Relaxed structures: I4/mmm In(101) on Fm-3m HgF2(111)

4 cells of In(101) on 3 of HgF2(111), with [1-1-1] along [1-21]; the film is strained by +2.6% and +1.9% in the plane and −3.8% along its normal. The learned potential PET-MAD placed the film on the substrate, for up to three pairs of terminations. DFT then relaxed up to 6 Å on each side of the interface, with the rest of the substrate held and the rest of the film rigid, and the same atoms of each slab alone.

The interface (F42Hg21In20), relaxed in r2SCAN+rVV10:
83
Lattice="0 6.7851 0 -5.8761 -3.3925 0 0 0 48" pbc="T T F"
F -1.961 -1.123 7.061
F -3.92 2.269 7.061
F -0.002 2.269 7.061
Hg -3.92 0.006 7.819
Hg -0.002 0.006 7.819
Hg -1.961 3.399 7.819
F -3.92 -2.257 8.62
F -1.961 1.136 8.62
F -0.003 4.528 8.62
F -3.921 0 10.259
F -0.003 0 10.259
F -1.962 3.393 10.259
Hg -1.959 1.13 11.029
Hg -3.918 4.522 11.029
Hg 0 4.522 11.029
F -1.959 -1.131 11.832
F -3.917 2.262 11.832
F 0 2.262 11.832
F -3.917 -2.262 13.431
F -1.959 1.131 13.431
F 0 4.523 13.431
Hg -1.959 -1.131 14.231
Hg -3.917 2.262 14.231
Hg 0 2.262 14.231
F -3.917 0 15.031
F 0 0 15.031
F -1.959 3.393 15.031
F -1.959 -1.131 16.63
F -3.917 2.262 16.63
F 0 2.262 16.63
Hg -3.917 0 17.43
Hg 0 0 17.43
Hg -1.959 3.393 17.43
F -3.917 -2.262 18.229
F -1.959 1.131 18.229
F 0 4.523 18.229
F -3.917 0 19.828
F 0 0 19.828
F -1.959 3.393 19.828
Hg -3.917 -2.262 20.628
Hg -1.959 1.131 20.628
Hg 0 4.523 20.628
F -1.959 -1.131 21.428
F -3.917 2.262 21.428
F 0 2.262 21.428
F -3.945 -2.235 23.026
F -5.856 1.139 23.128
F -1.928 1.076 23.056
Hg -5.854 -1.136 23.807
Hg -1.944 -1.123 23.785
Hg -3.944 2.227 23.797
F -2.065 3.324 24.491
F -5.744 -3.281 24.805
F -3.831 -0.041 24.751
F -1.636 5.444 26.148
F -0.099 2.655 26.241
F -3.918 2.126 26.426
Hg -2.157 3.398 26.83
Hg -5.818 -3.271 27.119
Hg -3.853 -0.233 27.071
F -1.002 4.535 28.741
F -2.271 2.123 28.844
In -2.471 -0.728 29.283
In -0.039 1.373 29.497
F -3.625 4.268 29.962
In -5.57 0.641 30.516
In -3.197 2.28 30.838
In -1.415 -0.177 31.967
In -1.504 3.604 32.918
In -4.158 -0.142 33.296
In -4.738 3.492 33.369
In -3.802 -1.772 35.78
In -0.864 -0.076 35.78
In -3.802 1.621 35.78
In -0.864 3.317 35.78
In -5.768 -1.767 38.316
In -2.83 -0.071 38.316
In -5.768 1.626 38.316
In -2.83 3.322 38.316
In -4.794 -0.055 40.956
In -1.856 1.641 40.956
In -4.794 3.337 40.956
In -1.856 5.034 40.956

The strained slab of I4/mmm In(101) alone (In20), relaxed in r2SCAN+rVV10:
20
Lattice="0 6.7851 0 -5.8761 -3.3925 0 0 0 24" pbc="T T F"
In -5.729 -1.887 6.837
In -2.791 -0.191 6.837
In -5.729 1.506 6.837
In -2.791 3.202 6.837
In -4.763 -0.19 9.441
In -1.825 1.507 9.441
In -4.763 3.203 9.441
In -1.825 4.899 9.441
In -3.793 -1.875 11.994
In -0.855 -0.178 11.994
In -3.793 1.518 11.994
In -0.855 3.214 11.994
In -5.759 -1.87 14.53
In -2.821 -0.173 14.53
In -5.759 1.523 14.53
In -2.821 3.219 14.53
In -4.785 -0.158 17.17
In -1.847 1.539 17.17
In -4.785 3.235 17.17
In -1.847 4.931 17.17
